Relaxed crystal structures

Cs2AgNdCl6 (Fm-3m), relaxed in r2SCAN+rVV10:
{"group": "Fm-3m", "cell": {"a": 10.799}, "sites": [["Cs", "8c", 0.25, 0.25, 0.25], ["Ag", "4a", 0, 0, 0], ["Nd", "4b", 0.5, 0.5, 0.5], ["Cl", "24e", 0.249, 0, 0]]}

KNdCl4 (P4/mmm), relaxed in r2SCAN+rVV10:
{"group": "P4/mmm", "cell": {"a": 4.784, "c": 7.274}, "sites": [["K", "1a", 0, 0, 0], ["Nd", "1d", 0.5, 0.5, 0.5], ["Cl", "4i", 0, 0.5, 0.2765]]}

KNdCl4 (P4/nbm), relaxed in r2SCAN+rVV10:
{"group": "P4/nbm", "origin": 2, "cell": {"a": 6.525, "c": 7.597}, "sites": [["Nd", "2a", 0.25, 0.25, 0], ["K", "2b", 0.25, 0.25, 0.5], ["Cl", "8m", 0.0635, -0.0635, 0.211]]}

NdAgCl4 (I41/a), relaxed in r2SCAN+rVV10:
{"group": "I4_1/a", "origin": 1, "cell": {"a": 6.761, "c": 13.33}, "sites": [["Ag", "4a", 0, 0, 0], ["Nd", "4b", 0, 0, 0.5], ["Cl", "16f", 0.2886, 0.1784, 0.0847]]}

LiNdCl4 (I41/a), relaxed in r2SCAN+rVV10:
{"group": "I4_1/a", "origin": 1, "cell": {"a": 6.497, "c": 13.389}, "sites": [["Li", "4a", 0, 0, 0], ["Nd", "4b", 0, 0, 0.5], ["Cl", "16f", 0.2773, 0.1666, 0.0807]]}

NdGaCl4 (I41/amd), relaxed in r2SCAN+rVV10:
{"group": "I4_1/amd", "origin": 2, "cell": {"a": 6.881, "c": 13.439}, "sites": [["Nd", "4a", 0, 0.75, 0.125], ["Ga", "4b", 0, 0.25, 0.375], ["Cl", "16f", 0.2326, 0, 0]]}

KNdCl4 (I41/amd), relaxed in r2SCAN+rVV10:
{"group": "I4_1/amd", "origin": 2, "cell": {"a": 6.993, "c": 13.487}, "sites": [["Nd", "4a", 0, 0.75, 0.125], ["K", "4b", 0, 0.25, 0.375], ["Cl", "16f", 0.2266, 0, 0]]}

Cs2NdCl5 (Pnma), relaxed in r2SCAN+rVV10:
{"group": "Pnma", "cell": {"a": 9.499, "b": 7.573, "c": 15.259}, "sites": [["Nd", "4c", 0.192, 0.25, 0.0678], ["Cs", "4c", 0.6776, 0.25, 0.0861], ["Cs", "4c", 0.9664, 0.25, 0.7929], ["Cl", "4a", 0, 0, 0], ["Cl", "4c", 0.0166, 0.25, 0.2065], ["Cl", "4c", 0.2888, 0.25, 0.8997], ["Cl", "8d", 0.3538, 0.9827, 0.1184]]}

NdAgCl4 (C2/c), relaxed in r2SCAN+rVV10:
{"group": "I2/a", "cell": {"a": 6.764, "b": 13.334, "c": 6.754, "beta": 90.34}, "sites": [["Ag", "4e", 0.25, 0.1276, 0], ["Nd", "4e", 0.25, 0.6246, 0], ["Cl", "8f", 0.4273, 0.0405, 0.2883], ["Cl", "8f", 0.9612, 0.2097, 0.1796]]}

NdAgCl4 (P4/nbm), relaxed in r2SCAN+rVV10:
{"group": "P4/nbm", "origin": 2, "cell": {"a": 6.667, "c": 6.758}, "sites": [["Ag", "2c", 0.75, 0.25, 0], ["Nd", "2b", 0.25, 0.25, 0.5], ["Cl", "8m", 0.0557, 0.9443, 0.2708]]}

NdCuCl4 (I41/a), relaxed in r2SCAN+rVV10:
{"group": "I4_1/a", "origin": 1, "cell": {"a": 6.414, "c": 13.425}, "sites": [["Cu", "4a", 0, 0, 0], ["Nd", "4b", 0, 0, 0.5], ["Cl", "16f", 0.2736, 0.1625, 0.0803]]}

LaNd3Ag4Cl16 (P-4), relaxed in r2SCAN+rVV10:
{"group": "P-4", "cell": {"a": 6.768, "c": 13.402}, "sites": [["Ag", "1a", 0, 0, 0], ["Ag", "1d", 0.5, 0.5, 0.5], ["Ag", "2g", 0, 0.5, 0.2527], ["La", "1c", 0.5, 0.5, 0], ["Nd", "1b", 0, 0, 0.5], ["Nd", "2g", 0, 0.5, 0.7487], ["Cl", "4h", 0.2861, 0.1758, 0.0874], ["Cl", "4h", 0.7884, 0.6786, 0.5843], ["Cl", "4h", 0.7153, 0.318, 0.1665], ["Cl", "4h", 0.2118, 0.8208, 0.664]]}

NdAgCl4 (P3), relaxed in r2SCAN+rVV10:
{"group": "P3", "cell": {"a": 7.39, "c": 8.562}, "sites": [["Ag", "1b", "1/3", "2/3", 0.125], ["Nd", "1b", "1/3", "2/3", 0.6114], ["Nd", "1c", "2/3", "1/3", 0.3658], ["Nd", "1c", "2/3", "1/3", 0.8681], ["Ag", "1a", 0, 0, 0.2222], ["Ag", "1a", 0, 0, 0.8599], ["Cl", "3d", 0.3846, 0.2954, 0.116], ["Cl", "3d", 0.3863, 0.3023, 0.6182], ["Cl", "3d", 0.6217, 0.7, 0.3722], ["Cl", "3d", 0.6163, 0.6988, 0.8624]]}

NdAgCl4 (P-1), relaxed in r2SCAN+rVV10:
{"group": "P-1", "cell": {"a": 6.799, "b": 6.887, "c": 6.711, "alpha": 85.1, "beta": 101.12, "gamma": 86.32}, "sites": [["Nd", "2i", 0.2853, 0.0633, 0.1936], ["Ag", "2i", 0.2532, 0.4559, 0.6585], ["Cl", "2i", 0.098, 0.3989, 0.2732], ["Cl", "2i", 0.0729, 0.0971, 0.7865], ["Cl", "2i", 0.3973, 0.7892, 0.5371], ["Cl", "2i", 0.4751, 0.7392, 1.0495]]}
